Relaxed crystal structures

Cr2WO6 (P42/mnm), relaxed in HSE06:
{"group": "P4_2/mnm", "cell": {"a": 4.58, "c": 8.844}, "sites": [["Cr", "4e", 0, 0, 0.3352], ["W", "2a", 0, 0, 0], ["O", "4f", 0.2987, 0.2987, 0], ["O", "8j", 0.3052, 0.3052, 0.3401]]}

V2WO8 (Cm), relaxed in r2SCAN+U:
{"group": "Cm", "cell": {"a": 18.975, "b": 3.671, "c": 4.097, "beta": 90.12}, "sites": [["V", "2a", 0, 0, 0], ["V", "2a", 0.3793, 0, 0.206], ["W", "2a", 0.19, 0, 0.0256], ["O", "2a", 0.0007, 0, 0.6147], ["O", "2a", 0.0908, 0, 0.0977], ["O", "2a", 0.1899, 0, 0.6038], ["O", "2a", 0.2885, 0, 0.1021], ["O", "2a", 0.3779, 0, 0.5913], ["O", "2a", 0.4806, 0, 0.0951], ["O", "2a", 0.6895, 0, 0.113], ["O", "2a", 0.8982, 0, 0.1117]]}

CaLaFeWO6 (P1), relaxed in r2SCAN+U:
{"group": "P1", "cell": {"a": 5.549, "b": 5.737, "c": 7.852, "alpha": 90.44, "beta": 90.44, "gamma": 91.84}, "sites": [["Ca", "1a", 0, 0, 0], ["Ca", "1a", 0.49, 0.3884, 0.4944], ["La", "1a", 0.4642, 0.4913, 0], ["La", "1a", 0.9483, 0.8971, 0.5006], ["Fe", "1a", 0.4726, 0.9445, 0.2471], ["Fe", "1a", 0.9724, 0.4453, 0.7486], ["W", "1a", 0.4714, 0.9479, 0.7497], ["W", "1a", 0.9774, 0.4418, 0.2506], ["O", "1a", 0.075, 0.4695, 0.4825], ["O", "1a", 0.1733, 0.7361, 0.1956], ["O", "1a", 0.1773, 0.746, 0.7977], ["O", "1a", 0.2634, 0.2462, 0.2027], ["O", "1a", 0.2739, 0.2251, 0.8046], ["O", "1a", 0.3798, 0.976, 0.5147], ["O", "1a", 0.5777, 0.9226, 0.9803], ["O", "1a", 0.6605, 0.6621, 0.6915], ["O", "1a", 0.6871, 0.6338, 0.2955], ["O", "1a", 0.7604, 0.1574, 0.6978], ["O", "1a", 0.7728, 0.1528, 0.2983], ["O", "1a", 0.8877, 0.4112, 0.0148]]}

CaLaFeWO6 (Pc), relaxed in r2SCAN+U:
{"group": "Pn", "cell": {"a": 5.558, "b": 5.763, "c": 7.805, "beta": 89.61}, "sites": [["Ca", "2a", 0.995, 0.8097, 0.997], ["La", "2a", 0.4761, 0.3021, 0.9929], ["Fe", "2a", 0.4849, 0.7505, 0.2443], ["W", "2a", 0.4844, 0.7527, 0.7469], ["O", "2a", 0.3948, 0.7837, 0.4984], ["O", "2a", 0.5825, 0.7222, 0.9933], ["O", "2a", 0.1993, 0.5735, 0.79], ["O", "2a", 0.7638, 0.9383, 0.7041], ["O", "2a", 0.2923, 0.0401, 0.797], ["O", "2a", 0.6699, 0.461, 0.6927]]}

RbYMnWO6 (P21), relaxed in r2SCAN+U:
{"group": "P2_1", "cell": {"a": 5.36, "b": 5.536, "c": 9.556, "beta": 92.99}, "sites": [["Rb", "2a", 0.2349, 0, 0.0126], ["Y", "2a", 0.2684, 0.0528, 0.5003], ["Mn", "2a", 0.2558, 0.5038, 0.6984], ["W", "2a", 0.2196, 0.4932, 0.2756], ["O", "2a", 0.0617, 0.1897, 0.2615], ["O", "2a", 0.0735, 0.169, 0.7348], ["O", "2a", 0.1333, 0.448, 0.4916], ["O", "2a", 0.2952, 0.5115, 0.0957], ["O", "2a", 0.4271, 0.7626, 0.3485], ["O", "2a", 0.4836, 0.7916, 0.651]]}

NaYMnWO6 (P21), relaxed in r2SCAN+U:
{"group": "P2_1", "cell": {"a": 5.393, "b": 5.586, "c": 7.897, "beta": 90.22}, "sites": [["Na", "2a", 0.2516, 0, 0.001], ["Y", "2a", 0.266, 0.1001, 0.5011], ["Mn", "2a", 0.2481, 0.545, 0.7568], ["W", "2a", 0.237, 0.5346, 0.2406], ["O", "2a", 0.0908, 0.2303, 0.2156], ["O", "2a", 0.0605, 0.1994, 0.776], ["O", "2a", 0.1363, 0.4923, 0.4934], ["O", "2a", 0.3306, 0.5728, 0.02], ["O", "2a", 0.4311, 0.808, 0.3208], ["O", "2a", 0.4694, 0.8428, 0.6807]]}
